Relaxed structures from a DFT study of SiH(NMe2)3 adsorbed on Ir(111), with a quarter layer of O in fcc hollows (2×2)

They can include metastable forms and reference structures, such as a clean host or a free molecule. Learned potentials proposed many of the starting structures, and made any amorphous part.

A slab (C6H19Ir64N3O4Si), relaxed in r2SCAN+rVV10 with the first 32 atoms held:
97
Lattice="10.8437 0 0 -5.4218 9.3909 0 0 0 29" pbc="T T F"
Ir 0 1.565 5
Ir 2.711 1.565 5
Ir 5.422 1.565 5
Ir 8.133 1.565 5
Ir -1.355 3.913 5
Ir 1.355 3.913 5
Ir 4.066 3.913 5
Ir 6.777 3.913 5
Ir -2.711 6.261 5
Ir 0 6.261 5
Ir 2.711 6.261 5
Ir 5.422 6.261 5
Ir -4.066 8.608 5
Ir -1.355 8.608 5
Ir 1.355 8.608 5
Ir 4.066 8.608 5
Ir 1.355 0.783 7.213
Ir 4.066 0.783 7.213
Ir 6.777 0.783 7.213
Ir 9.488 0.783 7.213
Ir 0 3.13 7.213
Ir 2.711 3.13 7.213
Ir 5.422 3.13 7.213
Ir 8.133 3.13 7.213
Ir -1.355 5.478 7.213
Ir 1.355 5.478 7.213
Ir 4.066 5.478 7.213
Ir 6.777 5.478 7.213
Ir -2.711 7.826 7.213
Ir 0 7.826 7.213
Ir 2.711 7.826 7.213
Ir 5.422 7.826 7.213
Ir -1.353 2.349 9.383
Ir 1.36 2.345 9.405
Ir 4.073 2.348 9.384
Ir 6.782 2.342 9.401
Ir -2.703 4.691 9.379
Ir 0 4.693 9.383
Ir 2.718 4.694 9.38
Ir 5.422 4.692 9.382
Ir -4.063 7.045 9.382
Ir -1.348 7.043 9.401
Ir 4.066 7.043 9.402
Ir 1.358 7.052 9.398
Ir -5.417 9.386 9.38
Ir -2.708 9.385 9.384
Ir 0.011 9.384 9.392
Ir 2.705 9.384 9.398
Ir 0.055 1.595 11.637
Ir 2.656 1.597 11.638
Ir 5.47 1.606 11.617
Ir 8.086 1.603 11.619
Ir -1.354 3.912 11.563
Ir 1.357 3.85 11.637
Ir 4.068 3.913 11.56
Ir 6.778 3.862 11.625
Ir -2.666 6.284 11.625
Ir -0.055 6.282 11.615
Ir 2.766 6.281 11.619
Ir 5.376 6.287 11.628
Ir -1.366 8.545 11.62
Ir -4.065 8.607 11.56
Ir 4.077 8.553 11.615
Ir 1.357 8.607 11.664
O 4.067 0.78 12.854
O 9.487 0.786 12.858
O 1.356 5.477 12.857
O 6.778 5.478 12.864
H 1.348 8.613 13.368
H 7.402 2.52 14.343
H 3.893 6.421 14.338
H -1.822 7.502 14.336
H 5.807 1.777 14.489
H -0.381 6.493 14.494
H 4.044 8.174 14.496
C 6.736 1.976 15.025
C -1.022 7.2 15.024
C 3.752 7.265 15.026
Si 1.348 8.61 15.059
H 3.624 0.412 15.393
H 9.376 1.343 15.41
H 1.889 5.289 15.395
N 7.35 0.744 15.491
N 2.378 7.344 15.489
N -0.265 8.35 15.488
H 6.512 2.631 15.877
H -1.482 6.682 15.875
H 4.43 7.127 15.878
C 8.637 0.968 16.129
C 1.929 6.112 16.119
C -1.106 9.356 16.116
H 9.01 0.048 16.574
H 4.924 0.751 16.559
H 0.944 6.245 16.561
H 8.522 1.711 16.926
H 2.629 5.838 16.916
H -1.695 8.888 16.913

A slab (C6H19Ir64N3O4Si), relaxed in r2SCAN+rVV10 with the first 32 atoms held:
97
Lattice="10.8437 0 0 -5.4218 9.3909 0 0 0 29" pbc="T T F"
Ir 0 1.565 5
Ir 2.711 1.565 5
Ir 5.422 1.565 5
Ir 8.133 1.565 5
Ir -1.355 3.913 5
Ir 1.355 3.913 5
Ir 4.066 3.913 5
Ir 6.777 3.913 5
Ir -2.711 6.261 5
Ir 0 6.261 5
Ir 2.711 6.261 5
Ir 5.422 6.261 5
Ir -4.066 8.608 5
Ir -1.355 8.608 5
Ir 1.355 8.608 5
Ir 4.066 8.608 5
Ir 1.355 0.783 7.213
Ir 4.066 0.783 7.213
Ir 6.777 0.783 7.213
Ir 9.488 0.783 7.213
Ir 0 3.13 7.213
Ir 2.711 3.13 7.213
Ir 5.422 3.13 7.213
Ir 8.133 3.13 7.213
Ir -1.355 5.478 7.213
Ir 1.355 5.478 7.213
Ir 4.066 5.478 7.213
Ir 6.777 5.478 7.213
Ir -2.711 7.826 7.213
Ir 0 7.826 7.213
Ir 2.711 7.826 7.213
Ir 5.422 7.826 7.213
Ir 1.355 2.348 9.402
Ir 4.069 2.349 9.383
Ir 6.784 2.346 9.398
Ir -1.352 2.357 9.402
Ir -2.703 4.691 9.387
Ir -0.005 4.689 9.4
Ir 2.716 4.689 9.379
Ir 5.423 4.69 9.383
Ir -4.06 7.044 9.383
Ir -1.35 7.04 9.396
Ir 1.359 7.046 9.381
Ir 4.071 7.041 9.401
Ir -5.414 9.39 9.379
Ir -2.711 9.389 9.382
Ir 0.008 9.387 9.379
Ir 2.711 9.388 9.382
Ir 0.056 1.587 11.619
Ir 2.661 1.594 11.635
Ir 5.468 1.589 11.632
Ir 8.074 1.588 11.624
Ir 6.764 3.833 11.619
Ir 1.366 3.855 11.62
Ir 4.068 3.912 11.561
Ir -2.649 6.312 11.613
Ir -0.047 6.301 11.619
Ir 2.765 6.291 11.636
Ir 5.357 6.297 11.632
Ir 4.068 8.543 11.636
Ir -4.065 8.607 11.559
Ir -1.353 8.556 11.626
Ir 1.357 8.608 11.562
Ir -1.362 3.922 11.657
O 9.486 0.778 12.849
O 6.785 5.472 12.819
O 4.066 0.78 12.862
O 1.355 5.479 12.852
H -1.415 3.947 13.37
H 0.313 2.65 14.098
H 6.975 1.863 14.438
H -0.371 7.625 14.475
H -2.618 8.006 14.46
H 5.601 3.943 14.578
H -3.794 6.724 14.697
Si -1.813 4.496 14.887
H 8.626 1.874 15.067
C 0.53 2.905 15.135
N -1.783 6.182 15.07
C -2.874 7.145 15.091
C 7.616 2.245 15.245
H 1.534 3.349 15.164
H 0.328 6.148 15.155
C -0.497 6.852 15.244
N 7.583 3.703 15.29
C 6.226 4.191 15.448
H 6.198 5.266 15.598
H 0.551 1.97 15.712
N -0.467 3.811 15.659
H -3.043 7.514 16.111
H 7.253 1.836 16.195
H -0.453 7.338 16.228
H 5.781 3.712 16.328
C -0.283 4.109 17.069
H 0.688 4.59 17.247
H -1.064 4.784 17.427
H -0.324 3.192 17.671

A slab (C6H19Ir64N3O4Si), relaxed in r2SCAN+rVV10 with the first 32 atoms held:
97
Lattice="10.8437 0 0 -5.4218 9.3909 0 0 0 29" pbc="T T F"
Ir 0 1.565 5
Ir 2.711 1.565 5
Ir 5.422 1.565 5
Ir 8.133 1.565 5
Ir -1.355 3.913 5
Ir 1.355 3.913 5
Ir 4.066 3.913 5
Ir 6.777 3.913 5
Ir -2.711 6.261 5
Ir 0 6.261 5
Ir 2.711 6.261 5
Ir 5.422 6.261 5
Ir -4.066 8.608 5
Ir -1.355 8.608 5
Ir 1.355 8.608 5
Ir 4.066 8.608 5
Ir 1.355 0.783 7.213
Ir 4.066 0.783 7.213
Ir 6.777 0.783 7.213
Ir 9.488 0.783 7.213
Ir 0 3.13 7.213
Ir 2.711 3.13 7.213
Ir 5.422 3.13 7.213
Ir 8.133 3.13 7.213
Ir -1.355 5.478 7.213
Ir 1.355 5.478 7.213
Ir 4.066 5.478 7.213
Ir 6.777 5.478 7.213
Ir -2.711 7.826 7.213
Ir 0 7.826 7.213
Ir 2.711 7.826 7.213
Ir 5.422 7.826 7.213
Ir 1.359 2.347 9.404
Ir 6.782 2.346 9.394
Ir -1.351 2.351 9.39
Ir 4.069 2.35 9.391
Ir -2.702 4.692 9.38
Ir -0.001 4.69 9.396
Ir 2.722 4.688 9.391
Ir 5.423 4.691 9.387
Ir -4.063 7.048 9.379
Ir -1.349 7.04 9.399
Ir 1.36 7.044 9.379
Ir 4.07 7.039 9.399
Ir -5.414 9.389 9.38
Ir -2.711 9.387 9.381
Ir 0.008 9.386 9.376
Ir 2.711 9.384 9.378
Ir 0.058 1.59 11.631
Ir 2.654 1.594 11.633
Ir 5.481 1.582 11.613
Ir 8.078 1.589 11.619
Ir 1.36 3.848 11.635
Ir 6.778 3.834 11.611
Ir -1.359 3.91 11.599
Ir 4.08 3.915 11.6
Ir -2.65 6.308 11.619
Ir -0.054 6.297 11.634
Ir 2.763 6.297 11.635
Ir 5.357 6.311 11.624
Ir -1.352 8.548 11.631
Ir -4.064 8.608 11.559
Ir 1.357 8.607 11.558
Ir 4.064 8.55 11.632
O 6.772 5.481 12.813
O 4.069 0.78 12.851
O 9.48 0.782 12.851
O 1.353 5.477 12.852
H -1.474 3.788 13.531
H 4.411 4.005 13.551
H 6.483 1.39 14.364
H 4.289 2.457 14.448
H -2.685 4.824 14.365
C 4.512 3.51 14.608
C -1.895 4.114 14.58
H -0.623 1.824 14.902
H -1.024 4.605 15.027
H 5.937 5.823 15.036
N 5.792 3.724 15.173
H 3.711 3.995 15.175
N 8.516 2.994 15.32
Si 6.887 2.385 15.381
C -1.222 2.147 15.761
C 5.974 5.028 15.789
H 5.615 0.007 16.045
H 9.241 1.263 16.267
H 6.94 5.078 16.291
H -0.574 2.702 16.449
H 5.19 5.217 16.532
N 6.78 1.543 16.867
C 5.906 0.397 17.021
H 4.991 0.649 17.576
H 0.994 8.986 17.57
H 7.88 2.954 17.955
C 7.216 2.106 18.127
H 7.765 1.361 18.716
H 6.37 2.451 18.739

A slab (C6H19Ir64N3O4Si), relaxed in r2SCAN+rVV10 with the first 32 atoms held:
97
Lattice="10.8437 0 0 -5.4218 9.3909 0 0 0 29" pbc="T T F"
Ir 0 1.565 5
Ir 2.711 1.565 5
Ir 5.422 1.565 5
Ir 8.133 1.565 5
Ir -1.355 3.913 5
Ir 1.355 3.913 5
Ir 4.066 3.913 5
Ir 6.777 3.913 5
Ir -2.711 6.261 5
Ir 0 6.261 5
Ir 2.711 6.261 5
Ir 5.422 6.261 5
Ir -4.066 8.608 5
Ir -1.355 8.608 5
Ir 1.355 8.608 5
Ir 4.066 8.608 5
Ir 1.355 0.783 7.213
Ir 4.066 0.783 7.213
Ir 6.777 0.783 7.213
Ir 9.488 0.783 7.213
Ir 0 3.13 7.213
Ir 2.711 3.13 7.213
Ir 5.422 3.13 7.213
Ir 8.133 3.13 7.213
Ir -1.355 5.478 7.213
Ir 1.355 5.478 7.213
Ir 4.066 5.478 7.213
Ir 6.777 5.478 7.213
Ir -2.711 7.826 7.213
Ir 0 7.826 7.213
Ir 2.711 7.826 7.213
Ir 5.422 7.826 7.213
Ir -1.35 2.348 9.382
Ir 1.36 2.346 9.438
Ir 6.78 2.344 9.409
Ir 4.066 2.361 9.409
Ir -2.704 4.69 9.376
Ir 0.014 4.681 9.413
Ir 2.721 4.681 9.422
Ir 5.417 4.686 9.408
Ir -4.061 7.041 9.373
Ir -1.365 7.047 9.407
Ir 1.355 7.043 9.37
Ir 4.083 7.047 9.4
Ir -5.416 9.385 9.374
Ir -2.71 9.388 9.376
Ir 0.005 9.389 9.379
Ir 2.713 9.389 9.383
Ir -0.006 6.277 11.548
Ir 2.706 6.294 11.53
Ir 2.679 1.547 11.602
Ir 0.017 1.554 11.592
Ir 5.477 1.571 11.628
Ir 8.091 1.585 11.641
Ir -1.335 3.921 11.556
Ir 4.057 3.919 11.623
Ir 6.798 3.853 11.623
Ir -2.673 6.285 11.628
Ir 5.399 6.298 11.606
Ir -4.063 8.602 11.566
Ir -1.358 8.562 11.633
Ir 1.356 8.567 11.557
Ir 4.077 8.569 11.63
Ir 1.34 3.907 11.682
O 4.085 0.786 12.891
O 9.467 0.774 12.909
O 6.775 5.456 12.878
H 3.183 6.51 13.574
O 4.111 3.893 13.679
N 1.34 3.913 14.039
H 0.342 2.049 14.143
H 0.087 5.629 14.102
H -0.745 4.09 14.236
H 2.106 1.93 14.277
C 0.154 4.636 14.544
C 1.232 2.517 14.567
Si 2.966 4.441 14.606
N 3.141 6.303 14.629
H 1.203 7.156 14.641
H 5.23 5.938 14.7
H 4.751 7.647 14.814
H 2.525 8.281 14.937
C 4.51 6.631 15.133
C 2.152 7.278 15.153
H 4.661 2.54 15.581
H 0.166 4.699 15.641
H 1.145 2.538 15.659
N 3.268 3.973 16.215
H 4.509 6.552 16.22
H 2.037 7.152 16.228
C 4.11 2.814 16.48
H 3.509 1.951 16.8
H 1.865 5.239 17.141
H 4.826 3.043 17.278
C 2.501 4.383 17.368
H 1.847 3.577 17.736
H 3.162 4.669 18.197

A slab (C6H19Ir64N3O4Si), relaxed in rev-vdW-DF2 with the first 32 atoms held:
97
Lattice="10.9141 0 0 -5.4571 9.4519 0 0 0 29.1885" pbc="T T F"
Ir 0 1.575 5.033
Ir 2.729 1.575 5.033
Ir 5.457 1.575 5.033
Ir 8.186 1.575 5.033
Ir -1.364 3.938 5.033
Ir 1.364 3.938 5.033
Ir 4.092 3.938 5.033
Ir 6.821 3.938 5.033
Ir -2.729 6.302 5.033
Ir 0 6.302 5.033
Ir 2.729 6.302 5.033
Ir 5.457 6.302 5.033
Ir -4.092 8.664 5.033
Ir -1.364 8.664 5.033
Ir 1.364 8.664 5.033
Ir 4.092 8.664 5.033
Ir 1.364 0.788 7.26
Ir 4.092 0.788 7.26
Ir 6.821 0.788 7.26
Ir 9.55 0.788 7.26
Ir 0 3.15 7.26
Ir 2.729 3.15 7.26
Ir 5.457 3.15 7.26
Ir 8.186 3.15 7.26
Ir -1.364 5.514 7.26
Ir 1.364 5.514 7.26
Ir 4.092 5.514 7.26
Ir 6.821 5.514 7.26
Ir -2.729 7.877 7.26
Ir 0 7.877 7.26
Ir 2.729 7.877 7.26
Ir 5.457 7.877 7.26
Ir -1.362 2.364 9.444
Ir 4.098 2.363 9.446
Ir -2.722 4.723 9.44
Ir 0 4.724 9.444
Ir 2.733 4.725 9.441
Ir 5.457 4.723 9.444
Ir -4.09 7.09 9.444
Ir -5.454 9.448 9.441
Ir -2.726 9.448 9.446
Ir 1.369 2.361 9.473
Ir 6.825 2.358 9.469
Ir -1.358 7.089 9.469
Ir 1.366 7.098 9.46
Ir 4.092 7.089 9.469
Ir 0.011 9.446 9.453
Ir 2.722 9.445 9.46
Ir -1.363 3.938 11.637
Ir 4.094 3.937 11.634
Ir -4.092 8.664 11.634
Ir 0.05 1.602 11.71
Ir 2.679 1.605 11.712
Ir 5.5 1.614 11.69
Ir 8.145 1.611 11.69
Ir 1.365 3.882 11.71
Ir 6.822 3.893 11.697
Ir -2.689 6.323 11.697
Ir -0.051 6.319 11.688
Ir 2.779 6.317 11.689
Ir 5.417 6.324 11.701
Ir -1.377 8.609 11.691
Ir 4.104 8.613 11.688
Ir 1.365 8.664 11.739
O 4.094 0.786 12.949
O 9.549 0.79 12.953
O 1.365 5.513 12.953
O 6.823 5.513 12.959
H 1.355 8.669 13.471
H 7.549 2.508 14.457
H 3.843 6.379 14.459
H -1.853 7.653 14.452
H 5.923 1.804 14.599
H -0.431 6.595 14.6
H 4.049 8.14 14.591
C 6.86 1.983 15.144
C 3.735 7.242 15.142
C -1.056 7.319 15.142
Si 1.361 8.667 15.183
H 3.706 0.512 15.554
N 7.439 0.735 15.626
H 9.498 1.264 15.555
H 1.794 5.32 15.562
N 2.366 7.368 15.626
N -0.265 8.443 15.627
H 6.646 2.657 15.995
H -1.536 6.798 15.992
H 4.427 7.094 15.992
C 4.384 0.018 16.274
C 8.732 0.92 16.274
C 1.88 6.158 16.278
H 5.025 0.777 16.74
H 0.901 6.334 16.741
H 3.613 9.438 16.738
H 8.636 1.683 17.067
H 2.588 5.863 17.073
H -1.687 9.005 17.065

A slab (C6H19Ir64N3O4Si), relaxed in vdW-DF2 with the first 32 atoms held:
97
Lattice="11.2731 0 0 -5.6365 9.7628 0 0 0 30.1484" pbc="T T F"
Ir 0 1.627 5.198
Ir 2.818 1.627 5.198
Ir 5.637 1.627 5.198
Ir 8.455 1.627 5.198
Ir -1.409 4.068 5.198
Ir 1.409 4.068 5.198
Ir 4.227 4.068 5.198
Ir 7.045 4.068 5.198
Ir -2.818 6.509 5.198
Ir 0 6.509 5.198
Ir 2.818 6.509 5.198
Ir 5.637 6.509 5.198
Ir -4.227 8.949 5.198
Ir -1.409 8.949 5.198
Ir 1.409 8.949 5.198
Ir 4.227 8.949 5.198
Ir 1.409 0.814 7.499
Ir 4.227 0.814 7.499
Ir 7.045 0.814 7.499
Ir 9.864 0.814 7.499
Ir 0 3.254 7.499
Ir 2.818 3.254 7.499
Ir 5.637 3.254 7.499
Ir 8.455 3.254 7.499
Ir -1.409 5.695 7.499
Ir 1.409 5.695 7.499
Ir 4.227 5.695 7.499
Ir 7.045 5.695 7.499
Ir -2.818 8.136 7.499
Ir 0 8.136 7.499
Ir 2.818 8.136 7.499
Ir 5.637 8.136 7.499
Ir -1.409 2.441 9.744
Ir 4.232 2.44 9.747
Ir -2.81 4.877 9.738
Ir 0 4.881 9.744
Ir 2.825 4.88 9.741
Ir 5.636 4.879 9.742
Ir -4.226 7.323 9.742
Ir -5.632 9.757 9.741
Ir -2.815 9.76 9.747
Ir 1.41 2.44 9.776
Ir 7.046 2.436 9.764
Ir -1.405 7.325 9.764
Ir 1.41 7.333 9.766
Ir 4.222 7.324 9.765
Ir 0.013 9.755 9.757
Ir 2.81 9.757 9.766
Ir -1.407 4.066 12.007
Ir 4.229 4.066 12.004
Ir -4.225 8.948 12.004
Ir 0.091 1.68 12.121
Ir 2.719 1.685 12.121
Ir 5.722 1.692 12.091
Ir 8.366 1.693 12.091
Ir 1.409 3.963 12.12
Ir 7.047 3.979 12.103
Ir 2.913 6.548 12.093
Ir -2.741 6.551 12.103
Ir -0.101 6.552 12.087
Ir 5.551 6.558 12.107
Ir -1.423 8.842 12.094
Ir 4.24 8.847 12.089
Ir 1.412 8.948 12.145
O 4.228 0.812 13.261
O 9.859 0.816 13.265
O 1.407 5.698 13.267
O 7.043 5.696 13.282
H 1.402 8.958 13.954
H 7.673 2.561 14.993
H 3.992 6.726 14.989
H -1.824 7.827 14.986
H 6.076 1.811 15.099
H -0.376 6.82 15.094
H 4.145 8.484 15.093
C 6.997 2.002 15.65
C -1.004 7.52 15.644
C 3.85 7.592 15.645
Si 1.402 8.96 15.638
H 3.881 0.413 16.024
H 9.672 1.321 16.031
H 1.923 5.618 16.04
N 7.617 0.742 16.106
N 2.451 7.688 16.107
N -0.225 8.687 16.105
H 6.759 2.636 16.514
H -1.436 6.996 16.507
H 4.521 7.481 16.507
C -1.079 9.707 16.749
C 8.925 0.968 16.753
C 1.994 6.444 16.76
H 9.284 0.054 17.22
H 5.167 0.713 17.218
H 1.024 6.592 17.23
H 8.814 1.73 17.534
H 2.711 6.162 17.538
H -1.684 9.229 17.527

A slab (C6H19Ir64N3O4Si), relaxed in rev-vdW-DF2 with the first 32 atoms held:
97
Lattice="10.9141 0 0 -5.4571 9.4519 0 0 0 29.1885" pbc="T T F"
Ir 0 1.575 5.033
Ir 2.729 1.575 5.033
Ir 5.457 1.575 5.033
Ir 8.186 1.575 5.033
Ir -1.364 3.938 5.033
Ir 1.364 3.938 5.033
Ir 4.092 3.938 5.033
Ir 6.821 3.938 5.033
Ir -2.729 6.302 5.033
Ir 0 6.302 5.033
Ir 2.729 6.302 5.033
Ir 5.457 6.302 5.033
Ir -4.092 8.664 5.033
Ir -1.364 8.664 5.033
Ir 1.364 8.664 5.033
Ir 4.092 8.664 5.033
Ir 1.364 0.788 7.26
Ir 4.092 0.788 7.26
Ir 6.821 0.788 7.26
Ir 9.55 0.788 7.26
Ir 0 3.15 7.26
Ir 2.729 3.15 7.26
Ir 5.457 3.15 7.26
Ir 8.186 3.15 7.26
Ir -1.364 5.514 7.26
Ir 1.364 5.514 7.26
Ir 4.092 5.514 7.26
Ir 6.821 5.514 7.26
Ir -2.729 7.877 7.26
Ir 0 7.877 7.26
Ir 2.729 7.877 7.26
Ir 5.457 7.877 7.26
Ir 5.461 -0.001 9.44
Ir -1.361 2.363 9.443
Ir -2.724 4.721 9.437
Ir -4.089 7.087 9.435
Ir 1.363 7.089 9.431
Ir -5.453 9.448 9.437
Ir -2.727 9.45 9.438
Ir 2.73 9.451 9.444
Ir 1.368 2.361 9.502
Ir 4.092 2.378 9.47
Ir 6.824 2.359 9.475
Ir 0.014 4.713 9.471
Ir 2.738 4.712 9.481
Ir 5.45 4.717 9.468
Ir -1.376 7.094 9.471
Ir 4.11 7.094 9.465
Ir -1.343 3.948 11.63
Ir -0.005 6.318 11.624
Ir 2.72 6.334 11.606
Ir 1.364 8.624 11.632
Ir -4.09 8.659 11.64
Ir 0.015 1.566 11.667
Ir 2.699 1.558 11.675
Ir 5.509 1.58 11.7
Ir 8.146 1.594 11.714
Ir 4.08 3.948 11.698
Ir 6.842 3.884 11.695
Ir -2.694 6.325 11.7
Ir 5.438 6.338 11.676
Ir -1.368 8.622 11.705
Ir 4.102 8.627 11.702
Ir 1.348 3.934 11.751
O 4.112 0.791 12.98
O 9.528 0.779 12.996
O 6.82 5.492 12.969
H 3.189 6.58 13.681
O 4.135 3.924 13.764
N 1.343 3.944 14.175
H 0.108 5.685 14.209
H 0.324 2.081 14.254
H -0.753 4.145 14.309
H 2.098 1.946 14.393
C 1.222 2.542 14.69
Si 2.988 4.468 14.71
C 0.15 4.68 14.652
N 3.17 6.351 14.739
H 5.271 5.983 14.768
H 1.226 7.213 14.789
H 4.789 7.699 14.942
C 4.55 6.667 15.235
H 2.558 8.322 15.172
C 2.18 7.3 15.319
H 4.881 2.731 15.676
H 1.13 2.547 15.79
H 0.125 4.738 15.756
N 3.325 3.995 16.322
H 4.567 6.555 16.326
H 2.052 7.103 16.391
C 4.318 2.96 16.59
H 3.838 2.028 16.95
H 1.773 5.098 17.246
H 5.027 3.298 17.37
C 2.536 4.344 17.486
H 2.009 3.463 17.905
H 3.174 4.755 18.292

A slab (C6H19Ir64N3O4Si), relaxed in vdW-DF2 with the first 32 atoms held:
97
Lattice="11.2731 0 0 -5.6365 9.7628 0 0 0 30.1484" pbc="T T F"
Ir 0 1.627 5.198
Ir 2.818 1.627 5.198
Ir 5.637 1.627 5.198
Ir 8.455 1.627 5.198
Ir -1.409 4.068 5.198
Ir 1.409 4.068 5.198
Ir 4.227 4.068 5.198
Ir 7.045 4.068 5.198
Ir -2.818 6.509 5.198
Ir 0 6.509 5.198
Ir 2.818 6.509 5.198
Ir 5.637 6.509 5.198
Ir -4.227 8.949 5.198
Ir -1.409 8.949 5.198
Ir 1.409 8.949 5.198
Ir 4.227 8.949 5.198
Ir 1.409 0.814 7.499
Ir 4.227 0.814 7.499
Ir 7.045 0.814 7.499
Ir 9.864 0.814 7.499
Ir 0 3.254 7.499
Ir 2.818 3.254 7.499
Ir 5.637 3.254 7.499
Ir 8.455 3.254 7.499
Ir -1.409 5.695 7.499
Ir 1.409 5.695 7.499
Ir 4.227 5.695 7.499
Ir 7.045 5.695 7.499
Ir -2.818 8.136 7.499
Ir 0 8.136 7.499
Ir 2.818 8.136 7.499
Ir 5.637 8.136 7.499
Ir 5.642 0 9.743
Ir 8.458 0.001 9.745
Ir 9.865 2.437 9.746
Ir -2.816 4.877 9.738
Ir 0 4.879 9.738
Ir -4.225 7.321 9.746
Ir 1.41 7.326 9.736
Ir -5.63 9.757 9.746
Ir -2.815 9.761 9.749
Ir 1.41 2.421 9.771
Ir 4.23 2.447 9.784
Ir 7.046 2.44 9.777
Ir 2.849 4.865 9.776
Ir 5.63 4.873 9.78
Ir -1.427 7.332 9.771
Ir 4.244 7.331 9.767
Ir -1.36 4.094 12.008
Ir 1.381 4.056 11.994
Ir 0.005 6.508 12.012
Ir 2.811 6.542 12.004
Ir -4.218 8.944 12.017
Ir 1.412 8.893 12.013
Ir 0.068 1.665 12.113
Ir 2.698 1.668 12.106
Ir 5.756 1.658 12.106
Ir 8.39 1.666 12.123
Ir 7.083 3.957 12.102
Ir 4.192 4.09 12.091
Ir -2.718 6.556 12.118
Ir 5.555 6.585 12.078
Ir -1.4 8.833 12.119
Ir 4.232 8.87 12.112
O 4.242 0.83 13.246
O 9.853 0.817 13.328
O 7.043 5.674 13.267
O 4.311 4.002 14.183
H 3.354 6.466 14.533
H 1.105 4.847 14.945
H 5.704 6.507 15.137
H 0.661 3.162 15.163
H 6.507 3.519 15.327
H 4.85 8.046 15.396
N 3.605 6.312 15.53
C 1.04 4.049 15.685
Si 3.842 4.349 15.657
C 4.941 7.01 15.726
H 1.565 6.621 16.084
H 2.583 8.072 16.162
N 2.353 3.777 16.31
C 6.475 3.747 16.39
H 0.302 4.339 16.444
C 2.545 6.999 16.356
H 1.982 1.683 16.496
H 7.173 4.573 16.589
N 5.099 4.098 16.798
H 5.197 6.97 16.783
H 6.822 2.868 16.948
C 2.309 2.532 17.11
H 2.736 6.803 17.41
H 3.29 2.3 17.519
H 1.6 2.644 17.94
C 4.976 4.383 18.233
H 3.947 4.637 18.49
H 5.625 5.22 18.533
H 5.27 3.512 18.834

A slab (Ir64O4), relaxed in r2SCAN+rVV10 with the first 32 atoms held:
68
Lattice="10.8437 0 0 -5.4218 9.3909 0 0 0 25" pbc="T T F"
Ir 0 1.565 5
Ir 2.711 1.565 5
Ir 5.422 1.565 5
Ir 8.133 1.565 5
Ir -1.355 3.913 5
Ir 1.355 3.913 5
Ir 4.066 3.913 5
Ir 6.777 3.913 5
Ir -2.711 6.261 5
Ir 0 6.261 5
Ir 2.711 6.261 5
Ir 5.422 6.261 5
Ir -4.066 8.608 5
Ir -1.355 8.608 5
Ir 1.355 8.608 5
Ir 4.066 8.608 5
Ir 1.355 0.783 7.213
Ir 4.066 0.783 7.213
Ir 6.777 0.783 7.213
Ir 9.488 0.783 7.213
Ir 0 3.13 7.213
Ir 2.711 3.13 7.213
Ir 5.422 3.13 7.213
Ir 8.133 3.13 7.213
Ir -1.355 5.478 7.213
Ir 1.355 5.478 7.213
Ir 4.066 5.478 7.213
Ir 6.777 5.478 7.213
Ir -2.711 7.826 7.213
Ir 0 7.826 7.213
Ir 2.711 7.826 7.213
Ir 5.422 7.826 7.213
Ir 5.424 0.001 9.373
Ir 8.136 0 9.378
Ir -1.354 2.345 9.378
Ir 1.359 2.333 9.402
Ir 6.779 2.347 9.404
Ir 4.069 2.375 9.428
Ir 0.004 4.692 9.378
Ir 2.746 4.675 9.419
Ir 5.399 4.679 9.428
Ir 8.133 4.693 9.373
Ir -4.063 7.041 9.374
Ir -1.367 7.05 9.395
Ir 1.361 7.041 9.378
Ir 4.081 7.047 9.401
Ir -5.415 9.387 9.378
Ir -2.707 9.389 9.374
Ir 1.309 3.897 11.546
Ir 0.003 6.259 11.548
Ir 2.702 6.309 11.546
Ir 0.037 1.576 11.632
Ir 2.638 1.565 11.622
Ir 5.505 1.556 11.631
Ir 8.098 1.585 11.637
Ir 6.827 3.846 11.631
Ir -1.314 3.933 11.557
Ir -2.657 6.291 11.626
Ir 5.386 6.324 11.622
Ir -1.355 8.546 11.626
Ir -4.056 8.602 11.568
Ir 1.359 8.562 11.557
Ir 4.075 8.571 11.632
Ir 4.042 3.927 11.717
O 4.078 0.78 12.834
O 6.786 5.469 12.835
O 9.482 0.786 12.876
O 4.06 3.916 13.463
